Tetragonal BeCu2ZrS4 from first principles

This crystal was modelled from BeCu2SnS4 (I-42m; itself a constructed crystal) by replacing Sn by Zr.

How was it computed?
Structure relaxed by r2SCAN in the program VASP. Also run on that structure: the hybrid HSE06 (VASP). Relaxed separately: PBEsol (VASP) and the machine-learned potential SevenNet-0.

Computing times, on virtual CPUs of a shared Intel Xeon server
Method | k-points | One run
r2SCAN (VASP) | 9×9×9 | not given
r2SCAN (GPAW) | 9×9×9 | 7.5 min on 8 CPUs
PBEsol (VASP) | 9×9×9 | not given
mBEEF (VASP) | 9×9×9 | not given
B3LYP (VASP) | 3×3×3 | not given
HSE06 (VASP) | 5×5×5 | not given
SevenNet-0 | n/a | under 1 s on 1 CPU
One run is the wall time to compute the 8-atom cell from scratch, at fixed geometry with those k-points, plus any analysis of its bands, orbitals and charges, which differs between methods. Semilocal runs correct the energies, forces and stresses of B3LYP (VASP) for a coarse k-mesh, and a single run's time leaves them out.

The formation energy's elemental references include the S8 molecule.

Where are the atoms?
The crystal is tetragonal, I-42m (No. 121), with a = 5.366 Å, c = 10.199 Å. Its sites are Be 2a (0, 0, 0); S 8i (0.275, 0.275, 0.3759); Cu 4d (0, 1/2, 1/4); Zr 2b (0, 0, 1/2). Zr has 4 S at 2.44 Å; Be has 4 S at 2.12 Å; Cu has 4 S at 2.30 Å.

What does the calculation predict?
Property | r2SCAN | HSE06 | PBEsol | SevenNet-0
Band gap (eV) | 1.41 | 2.26 | 1.21 | n/a
Formation energy (eV/atom) | −1.007 | n/a | −0.862 | −0.812
Volume per atom (Å³) | 18.35 | n/a | 17.86 | 18.46
Bulk modulus (GPa) | n/a | n/a | n/a | 80
Harmonic-mean electron mass (m_e) | 1.130 | n/a | 1.040 | n/a

In r2SCAN the gap is indirect; the valence edge is mainly Cu d and S p; the conduction edge is mainly Zr d.

What is known of its stability?
At 0 K, SevenNet-0 finds no imaginary vibration in a supercell of 64 atoms.